Relaxed structures: amorphous Ni56Ta33Si11

A learned potential made each cell by melting and quenching, and DFT then relaxed it at 0 K.

A cell of the glass, with its volume free (Ni55Si11Ta32), relaxed in r2SCAN:
98
Lattice="10.8882 0 0 0 10.8882 0 0 0 10.8882" pbc="T T T"
Ni 4.306 10.865 0.259
Si 2.62 9.259 0.581
Ni 6.752 9.64 0.553
Ni 7.288 3.468 0.723
Ta 3.488 6.72 0.745
Ni 0.766 7.781 0.831
Ta 9.135 7.763 0.922
Ta 6.364 7.134 1.048
Ni 9.761 4.598 1.245
Ni 3.869 2.18 1.31
Ta 1.051 2.552 1.252
Ni 2.83 4.288 1.283
Ni 8.728 10.629 1.451
Ta 6.206 1.09 1.606
Ta 0.287 10.261 1.592
Ta 9.128 2.196 1.927
Ta 5.166 4.209 2.025
Ta 0.915 5.616 2.001
Si 7.773 5.211 2.211
Ta 4.749 8.959 2.25
Ta 3.03 0.33 2.607
Ni 7.106 9.622 2.932
Ta 2.171 8.126 3.03
Ni 7.004 3.196 3.181
Ni 3.263 5.633 3.199
Ni 10.561 7.691 3.164
Ni 5.774 6.321 3.301
Ni 8.015 7.397 3.273
Ni 0.065 3.614 3.388
Si 0.632 1.35 3.537
Ni 7.9 0.94 3.598
Ni 9.569 5.519 3.557
Ni 4.775 2.09 3.677
Ta 2.62 3.322 3.734
Ta 9.397 9.716 3.988
Ni 1.173 10.126 3.992
Si 5.506 10.849 4.037
Ni 8.927 3.165 4.535
Ni 4.034 7.239 4.509
Ni 5.132 4.335 4.684
Ni 3.633 9.615 4.673
Ta 0.911 6.046 4.905
Ta 7.439 5.41 5.052
Ta 6.197 8.351 5.074
Ni 2.542 1.103 5.162
Ni 9.213 7.297 5.379
Ta 6.595 2.228 5.452
Ni 0.517 8.473 5.52
Ni 7.345 10.502 5.486
Si 9.055 1.169 5.606
Ni 3.116 4.954 5.724
Ni 0.146 0.264 5.816
Ta 0.47 2.853 5.843
Ni 9.876 4.901 5.868
Ni 4.172 2.557 6.184
Si 2.019 10.026 6.332
Ta 2.893 7.706 6.575
Ta 4.717 10.811 6.648
Ni 5.066 6.256 6.663
Ta 9.446 9.286 6.906
Ni 8.609 3.119 7.04
Ni 6.417 4.264 6.989
Ni 7.321 7.219 7.114
Ni 10.87 6.751 7.254
Si 1.832 5.467 7.484
Ni 7.033 9.474 7.529
Ni 7.645 0.839 7.613
Ni 2.121 3.141 7.699
Ni 1.689 0.834 7.754
Si 5.151 8.321 7.867
Ta 10.012 1.279 8.045
Si 5.876 2.152 7.999
Ni 10.839 4.19 8.022
Ta 8.717 5.487 8.016
Ta 4.185 4.174 8.155
Ni 3.869 1.358 8.684
Ta 3.095 9.678 8.775
Ni 3.511 6.606 8.89
Ni 9.388 7.774 8.929
Ta 6.04 6.048 9.104
Ni 7.114 3.725 9.223
Ta 1.117 7.774 9.302
Si 0.56 10.321 9.278
Ta 5.947 10.697 9.362
Si 0.985 2.347 9.484
Ni 7.166 8.112 9.619
Ta 8.884 10.06 9.748
Ta 9.526 3.407 10.042
Ta 1.69 4.897 10.035
Ni 3.049 2.851 10.203
Ni 10.38 5.974 10.156
Ni 5.455 2.282 10.346
Ni 4.787 8.466 10.302
Ni 7.903 1.367 10.416
Ni 4.56 4.771 10.533
Ni 8.039 5.715 10.638
Ni 2.038 0.563 10.74
Ni 10.353 1.012 10.724

A cell of the glass, with its volume free (Ni57Si11Ta34), relaxed in r2SCAN:
102
Lattice="11.0324 0 0 0 11.0324 0 0 0 11.0324" pbc="T T T"
Ni 3.709 5.502 0.102
Si 8.548 1.593 0.182
Ni 6.787 3.009 0.347
Ta 10.893 3.049 0.445
Si 4.337 9.491 0.373
Si 5.889 5.268 0.894
Ta 0.056 8.583 0.86
Ni 2.177 10.175 1.149
Si 2.139 1.665 1.193
Ni 8.41 4.632 1.157
Ni 5.252 7.492 1.198
Ni 8.304 8.596 1.171
Ta 4.487 3.03 1.258
Ta 10.828 0.37 1.351
Ni 9.651 6.566 1.447
Ta 2.715 7.517 1.435
Ni 8.168 0.013 1.711
Ni 4.203 0.525 1.704
Ta 2.009 4.478 1.857
Ni 6.176 9.72 1.894
Ni 10.561 4.65 2.378
Ta 9.033 2.596 2.551
Ni 6.605 3.97 2.645
Ta 7.272 6.682 2.603
Ta 6.335 1.316 2.842
Ni 0.866 6.635 2.781
Ni 9.756 9.657 2.788
Ni 0.616 2.57 3.023
Ni 2.169 0.53 3.147
Ta 4.308 5.664 3.079
Ta 3.998 9.514 3.181
Si 9.785 7.425 3.502
Ni 2.987 3.058 3.578
Ta 1.041 9.253 3.587
Ni 7.803 8.804 3.714
Ni 10.864 0.552 3.907
Ni 8.868 5.037 4.07
Ni 4.283 0.874 4.192
Ni 6.147 10.276 4.326
Ta 8.594 0.246 4.433
Ni 7.616 2.925 4.505
Ta 1.113 4.715 4.588
Ni 6.532 5.423 4.595
Ni 5.632 7.802 4.625
Ta 5.137 3.383 4.705
Ta 2.951 7.506 4.779
Ni 0.24 7.016 5.162
Ni 9.882 9.058 5.201
Ni 2.426 10.381 5.291
Ta 1.658 1.792 5.368
Ta 9.968 2.711 5.366
Ta 8.019 7.112 5.667
Ta 6.495 1.271 6.103
Ni 3.146 3.948 6.087
Ni 7.615 9.638 6.115
Ni 0.11 10.925 6.145
Ni 9.974 5.192 6.293
Ta 4.601 9.922 6.284
Ni 3.944 1.537 6.396
Ta 4.932 5.953 6.534
Ni 2.094 6.093 6.53
Ta 7.472 4.166 6.717
Ni 0.927 3.946 6.938
Ta 1.155 8.676 6.896
Ni 8.948 0.787 7.117
Ni 9.979 7.392 7.155
Ni 5.992 8.177 7.279
Si 5.061 3.336 7.409
Si 9.536 9.605 7.445
Ni 0.251 1.753 7.564
Ni 3.471 7.934 7.643
Ni 2.576 10.917 7.712
Si 9.695 3.389 7.912
Si 7.135 6.381 8.052
Ta 2.528 2.344 8.299
Ni 0.573 6.065 8.282
Ta 6.968 10.395 8.342
Si 4.853 0.821 8.367
Ni 0.132 10.684 8.554
Ta 3.077 5.084 8.662
Ni 9.189 5.695 8.748
Ni 8.178 8.202 8.659
Ta 7.296 2.138 8.804
Ni 4.556 9.695 9.059
Ni 0.446 3.784 9.242
Ni 10.975 8.326 9.207
Ta 6.085 4.626 9.417
Ni 9.911 1.563 9.486
Ta 5.024 7.261 9.59
Ni 4.674 2.7 9.722
Ni 2.257 7.242 9.787
Ta 1.991 9.637 9.799
Ni 1.148 1.168 10.098
Ni 8.898 3.78 10.052
Ta 9.224 10.178 10.201
Ni 3.484 0.657 10.399
Si 9.356 7.343 10.394
Ni 6.625 9.078 10.559
Ni 2.446 3.368 10.657
Ta 0.612 5.795 10.814
Ni 7.294 6.651 10.78
Ta 6.053 0.511 10.884

A cell of the glass, with its volume free (Ni55Si11Ta32), relaxed in r2SCAN:
98
Lattice="10.8747 0 0 0 10.8747 0 0 0 10.8747" pbc="T T T"
Ni 9.724 5.289 0.265
Ni 6.654 1.224 0.556
Ni 7.563 9.819 0.698
Ta 2.276 8.414 0.808
Ta 10.527 10.02 0.758
Ta 4.856 10.172 0.808
Ta 8.86 3.029 0.964
Ni 4.406 1.92 1.129
Ni 6.402 3.521 1.1
Ta 3.102 5.161 1.122
Ni 6.711 7.437 1.129
Ta 2.168 0.277 1.577
Ni 4.357 7.548 1.724
Ni 10.558 7.32 1.784
Ni 8.669 0.752 1.906
Ni 5.564 5.517 1.939
Ni 2.273 2.761 2.246
Ta 0.338 4.574 2.212
Ta 8.228 5.655 2.221
Si 10.864 1.726 2.259
Si 8.55 8.575 2.367
Ni 1.879 6.689 2.718
Ni 6.153 9.109 2.788
Ni 1.097 9.018 2.926
Ta 6.27 0.67 3.043
Si 7.281 3.068 3.167
Ta 4.59 3.357 3.27
Ni 10.011 10.234 3.312
Ni 3.794 0.928 3.426
Ta 3.507 9.253 3.526
Ni 9.246 3.984 3.793
Ni 2.458 4.632 3.861
Ni 7.391 7.246 3.902
Ta 4.294 6.391 3.954
Ni 6.486 4.974 4.141
Ta 1.281 0.586 4.189
Ni 0.554 2.985 4.256
Ta 9.225 1.564 4.411
Ta 10.328 7.687 4.356
Ni 0.15 5.383 4.565
Si 5.764 8.407 4.883
Ta 8.172 9.681 4.89
Ni 2.083 6.839 5.078
Ni 2.752 2.505 5.175
Si 8.528 5.578 5.165
Ni 4.986 1.905 5.348
Ni 7.105 0.886 5.409
Ni 5.193 10.457 5.363
Si 1.444 9.05 5.519
Ni 4.512 4.316 5.581
Ni 2.916 0.003 5.829
Ni 10.453 10.478 5.791
Ta 7.009 3.315 6.09
Ni 8.273 7.589 6.137
Ta 9.932 3.583 6.419
Ta 1.771 4.494 6.357
Ta 6.12 6.29 6.366
Ni 0.614 1.678 6.455
Ta 3.83 8.305 6.495
Ni 10.185 6.111 6.705
Ni 3.589 5.93 7.139
Ni 1.295 7.312 7.218
Ta 8.696 0.931 7.376
Ni 6.064 1.173 7.423
Ta 10.028 8.687 7.364
Ta 6.608 9.333 7.356
Ta 4.112 2.88 7.618
Ni 8.036 5.072 7.644
Si 4.304 10.694 7.658
Ni 1.986 9.533 7.831
Ni 2.511 1.058 8.016
Ni 5.558 4.781 8.263
Ni 1.178 3.005 8.422
Ni 5.26 7.228 8.467
Ni 7.789 7.392 8.463
Ni 0.911 5.372 8.558
Ta 0.203 0.381 8.69
Ni 9.753 6.186 8.971
Ta 6.947 2.639 9.192
Ta 9.65 3.326 9.188
Ta 2.783 7.229 9.178
Ni 3.078 4.6 9.252
Ni 8.89 9.687 9.28
Ni 4.305 9.265 9.401
Ni 6.704 10.748 9.4
Ni 4.676 1.134 9.584
Ni 0.38 8.511 9.596
Si 6.437 8.457 9.99
Ta 7.285 5.352 10.149
Ni 2.207 10.464 10.079
Si 8.735 0.887 10.231
Ta 2.589 2.271 10.33
Si 4.861 3.759 10.348
Ni 4.86 6.234 10.565
Ni 0.967 4.086 10.696
Ta 9 7.689 10.741
Si 0.8 6.387 10.782
Ni 0.168 1.651 10.87

A cell of the glass, with its volume free (Ni57Si11Ta34), relaxed in r2SCAN:
102
Lattice="11.0289 0 0 0 11.0289 0 0 0 11.0289" pbc="T T T"
Ni 6.329 5.151 0.034
Ta 7.455 9.763 0.039
Ni 1.181 0.072 0.199
Si 8.27 1.471 0.172
Ni 10.698 4.786 0.221
Ni 4.59 3.155 0.277
Ni 6.055 0.982 0.467
Ni 1.426 6.41 0.578
Ta 2.399 8.746 0.576
Ni 7.561 7.219 0.681
Ta 5.126 7.91 0.919
Ta 10.067 7.232 0.999
Ta 2.09 4.105 1.171
Ta 3.601 0.35 1.281
Ni 7.035 3.153 1.287
Ni 10.664 9.52 1.257
Ta 8.591 4.925 1.824
Ni 10.398 0.877 1.857
Ni 8.116 0.204 1.976
Ni 1.481 1.747 1.981
Si 10.685 3.225 2.069
Ni 3.323 6.701 2.07
Ni 5.923 10.003 2.062
Ta 4.986 4.807 2.207
Ni 8.346 8.871 2.317
Si 1.374 10.367 2.466
Ni 3.504 2.74 2.618
Ni 0.255 5.346 2.612
Ta 5.797 1.814 2.793
Ta 1.078 7.673 3.063
Ta 6.797 7.236 3.162
Ta 3.647 9.044 3.23
Ta 8.863 1.998 3.541
Ni 2.685 5.118 3.721
Ta 10.078 9.864 3.793
Si 7.362 10.367 3.908
Ta 9.382 6.702 3.954
Ta 2.799 0.785 4.139
Ta 6.979 4.427 4.086
Ni 5.164 10.919 4.143
Ta 1.223 3.289 4.35
Ni 4.816 6.282 4.292
Ni 9.851 4.171 4.411
Ni 0.327 0.875 4.664
Ni 1.552 9.67 4.808
Ta 4.297 3.365 4.881
Ni 5.745 8.662 4.854
Ni 0.604 5.812 4.981
Ni 6.717 1.831 5.079
Ta 2.759 7.177 5.416
Ni 8.775 0.329 5.51
Si 0.05 8.027 5.6
Ta 8.385 8.609 5.726
Ni 6.969 6.37 5.799
Ni 3.753 9.755 5.828
Ni 4.4 1.191 5.906
Si 8.391 3.312 5.881
Ni 2.542 4.656 6.325
Si 4.799 5.421 6.418
Ni 10.857 10.289 6.438
Ta 6.39 10.685 6.431
Ni 6.265 3.728 6.696
Ni 0.278 4.129 6.743
Ta 10.39 1.832 6.771
Ta 9.544 5.943 6.773
Ta 2.264 0.844 7.085
Ta 5.319 7.957 7.122
Ni 7.705 1.653 7.28
Ni 1.05 6.513 7.297
Ta 1.959 9.064 7.47
Ni 5.295 1.719 7.839
Ni 10.318 8.269 7.755
Ni 7.816 7.427 7.885
Ni 8.343 3.935 8.031
Ni 3.483 6.443 7.982
Ni 4.484 10.351 8.069
Ta 8.917 10.389 8.118
Ni 1.242 2.624 8.369
Ta 3.867 3.595 8.413
Ni 5.942 5.397 8.456
Ni 6.705 9.346 8.632
Ni 0.353 0.272 8.746
Si 10.289 4.134 8.936
Ni 9.159 1.707 9.096
Ni 6.817 0.53 9.247
Ta 1.612 4.949 9.289
Si 3.957 8.397 9.4
Ni 10.721 6.592 9.467
Ni 1.846 7.555 9.467
Ni 2.663 10.618 9.542
Ta 6.565 3.036 9.589
Ni 6.119 7.374 9.733
Si 4.437 1.176 9.806
Ta 8.35 5.89 9.761
Ni 8.98 8.379 9.823
Si 0.194 9.155 9.863
Ni 2.494 2.205 10.42
Ta 3.986 5.798 10.491
Ni 5.017 10.044 10.51
Ta 0.042 2.21 10.631
Ni 8.734 3.597 10.622
Ni 9.736 10.85 10.603

A cell of the glass, with its volume free (Ni55Si11Ta32), relaxed in r2SCAN:
98
Lattice="10.8847 0 0 0 10.8847 0 0 0 10.8847" pbc="T T T"
Ni 7.243 0.85 0.075
Ni 9.549 4.39 0.315
Ni 0.908 3.405 0.446
Ni 2.213 1.204 0.638
Ta 2.808 5.731 0.633
Ni 5.988 2.922 0.779
Si 0.68 7.656 0.752
Ta 9.065 6.787 1.222
Ni 3.53 8.204 1.228
Si 7.392 4.673 1.327
Ta 5.897 6.991 1.318
Ni 8.339 2.444 1.527
Ni 9.964 9.118 1.487
Si 9.114 0.348 1.664
Ni 7.574 9.545 1.682
Ni 3.913 10.592 1.698
Ni 1.64 9.583 1.776
Ni 0.525 5.676 1.885
Ni 4.031 2.092 2.01
Ni 0.178 1.636 2.108
Ta 6.316 0.963 2.418
Ta 4.847 4.586 2.436
Si 5.42 9.185 2.549
Ta 2.079 3.582 2.605
Ta 9.998 3.779 2.692
Ni 2.719 6.277 2.99
Ta 2.242 0.498 3.342
Ni 6.992 3.341 3.308
Ni 7.285 5.858 3.298
Ta 0.539 7.982 3.417
Ni 10.669 10.557 3.369
Ni 3.291 8.71 3.628
Si 9.602 6.115 3.676
Ta 8.479 8.34 3.782
Ni 4.764 10.68 4.123
Ni 7.394 10.445 4.248
Ta 8.898 1.667 4.321
Ni 4.754 6.484 4.253
Ni 0.721 5.312 4.359
Ta 4.143 2.395 4.469
Ni 6.045 8.388 4.563
Ta 0.833 2.424 4.839
Ni 3.027 4.546 4.786
Ni 6.428 1.631 5.02
Ni 1.541 9.63 5.171
Ta 5.931 4.552 5.285
Ta 9.079 4.298 5.391
Ta 2.4 7.098 5.454
Ni 7.708 6.516 5.586
Ta 10.125 10.15 5.705
Ni 3.218 0.508 5.861
Ni 3.769 9.097 6.036
Ta 10.224 7.271 6.06
Ni 7.874 8.899 6.212
Ta 5.765 10.475 6.382
Ni 8.115 0.421 6.543
Ni 4.047 5.577 6.645
Ni 2.642 2.82 6.771
Ta 1.017 4.701 6.775
Ta 5.661 7.449 6.822
Ni 1.193 0.815 6.872
Ni 4.934 2.005 6.873
Ta 10.046 2.268 7.063
Ta 7.237 2.775 7.143
Ni 6.596 5.246 7.835
Ta 1.787 9.484 7.815
Ni 1.037 6.899 7.882
Ni 8.133 7.325 7.945
Ni 3.335 7.5 7.889
Si 4.463 3.91 7.954
Ta 9.255 5.182 8.033
Si 10.328 10.711 8.297
Si 7.392 9.499 8.436
Ni 4.553 9.42 8.474
Ta 3.473 1.051 8.6
Ni 6.104 0.461 8.725
Ni 8.483 1.074 8.775
Ni 2.976 5.431 8.97
Si 1.998 3.403 9.118
Ni 1.004 1.336 9.187
Ni 10.592 3.367 9.174
Ta 10.132 8.193 9.231
Ni 5.55 2.64 9.328
Ni 6.155 7.444 9.253
Ta 7.93 3.179 9.893
Ni 1.967 8.031 9.921
Ta 0.434 5.631 9.964
Ni 7.882 5.875 10.042
Si 4.157 7.434 10.065
Ta 5.451 5.08 10.235
Ni 8.947 10.252 10.289
Ni 7.925 8.204 10.515
Si 3.127 10.007 10.46
Ni 9.96 1.673 10.746
Ta 5.785 9.648 10.749
Ta 0.521 10.376 10.686
Ni 4.718 1.035 10.816
Ni 3.534 3.35 10.826

A cell of the glass, with its volume free (Ni57Si11Ta34), relaxed in r2SCAN:
102
Lattice="11.0488 0 0 0 11.0488 0 0 0 11.0488" pbc="T T T"
Ta 10.161 4.995 0.1
Ta 1.699 3.343 0.183
Ta 8.322 0.869 0.313
Ta 2.405 9.76 0.36
Ni 10.306 2.362 0.523
Ni 7.085 9.728 0.556
Ni 8.037 3.584 0.718
Ta 1.128 6.933 0.721
Ni 6.502 7.36 0.674
Ta 9.066 7.882 0.724
Ta 5.527 4.848 0.792
Ni 10.931 9.68 0.765
Si 6.212 2.373 0.895
Ni 1.295 0.973 1.14
Ta 4.011 7.295 1.292
Ni 3.523 0.53 1.765
Ni 4.916 9.641 1.804
Ni 3.076 4.784 1.919
Ni 7.917 5.785 1.859
Si 10.464 0.462 2.107
Ni 4.448 2.732 2.181
Si 0.712 4.733 2.322
Ni 9.659 3.977 2.391
Ni 8.745 10.171 2.371
Ni 10.223 6.484 2.454
Ta 6.4 0.496 2.614
Ni 2.531 9.159 2.612
Ni 8.66 1.716 2.94
Ni 0.273 2.412 2.884
Ta 6.972 8.5 2.89
Si 2.489 2.189 3.002
Ni 6.617 3.438 2.977
Ta 0.075 8.889 3.138
Ta 5.617 6.109 3.354
Ta 2.253 6.638 3.436
Ni 1.41 0.148 3.621
Si 8.264 4.615 3.898
Ni 4.407 8.309 3.861
Ta 3.938 10.776 4.132
Ni 5.203 1.843 4.342
Ta 4.055 4.117 4.3
Ni 1.471 4.084 4.402
Ni 8.069 6.761 4.438
Ni 7.572 10.537 4.578
Ta 9.944 0.232 4.775
Ni 9.934 3.078 4.75
Ta 10.679 6.262 4.821
Ni 2.201 8.663 4.909
Si 0.77 1.939 5.131
Si 8.892 8.746 5.098
Ta 7.532 2.321 5.315
Ni 2.915 2.133 5.366
Ta 6.371 5.027 5.744
Ni 11.015 8.748 5.678
Ta 4.054 6.76 5.84
Ta 6.259 8.321 5.765
Ni 8.967 4.859 6.049
Ni 6.049 0.262 6.073
Ni 1.775 5.969 6.055
Ni 4.039 9.483 6.234
Ta 1.565 10.799 6.332
Ni 5.24 2.791 6.548
Si 3.976 0.737 6.697
Ni 8.576 0.634 6.792
Ta 0.364 3.995 6.804
Ni 3.132 4.185 6.772
Ni 7.736 9.606 7.128
Ni 10.841 6.781 7.24
Ni 9.182 2.828 7.295
Ta 8.4 6.923 7.294
Ni 0.009 1.325 7.355
Ta 1.88 8.129 7.395
Ni 6.053 6.384 7.772
Ta 10.127 9.565 7.814
Ni 7.303 4.165 7.862
Si 5.539 10.229 8.027
Ta 2.389 2.272 8.207
Ni 3.38 6.082 8.207
Ni 4.605 8.168 8.154
Ni 9.674 5.006 8.468
Ni 4.823 1.426 8.67
Ta 4.914 4.183 8.701
Ta 3.006 10.268 8.716
Ni 9.321 1.112 9.026
Ta 1.097 5.626 9.124
Ni 0.085 3.084 9.235
Ni 7.272 11.039 9.167
Ta 7.136 8.473 9.371
Ni 9.809 7.278 9.496
Si 8.823 3.213 9.629
Ni 0.773 8.685 9.631
Ni 6.677 2.592 9.781
Ta 0.439 0.431 9.85
Ni 5.135 6.539 9.92
Si 2.933 7.627 9.861
Ta 7.543 5.638 9.954
Ni 9.262 9.849 10.093
Ni 2.851 1.08 10.377
Ni 4.838 8.923 10.488
Ni 3.211 5.273 10.578
Ni 4.234 2.915 10.687
Ta 5.212 0.276 10.836
